Relaxed structures: Pd2Al with Pb on 1 of 8 Al sites

The cell and atoms relaxed within their starting symmetry. The learned potential PET-MAD chose the sites of any additives.

The crystal (Al7PbPd16), relaxed in r2SCAN:
{"group": "Cm", "cell": {"a": 10.983, "b": 8.192, "c": 9.578, "beta": 124.4}, "sites": [["Al", "2a", 0.2223, 0, 0.3932], ["Al", "2a", 0.226, 0.5, 0.3973], ["Al", "2a", 0.3302, 0.5, 0.1074], ["Al", "4b", 0.027, 0.2488, 0.6057], ["Al", "4b", 0.418, 0.2486, 0.89], ["Pb", "2a", 0.3295, 0, 0.1075], ["Pd", "2a", 0.0113, 0, 0.4354], ["Pd", "2a", 0.0182, 0.5, 0.4477], ["Pd", "2a", 0.0614, 0, 0.0573], ["Pd", "2a", 0.0788, 0.5, 0.0674], ["Pd", "2a", 0.2432, 0, 0.779], ["Pd", "2a", 0.249, 0.5, 0.7902], ["Pd", "2a", 0.4558, 0, 0.7073], ["Pd", "2a", 0.4575, 0.5, 0.708], ["Pd", "4b", 0.0113, 0.2393, 0.2171], ["Pd", "4b", 0.1646, 0.2592, 0.925], ["Pd", "4b", 0.242, 0.2502, 0.5676], ["Pd", "4b", 0.2956, 0.2547, 0.2957]]}
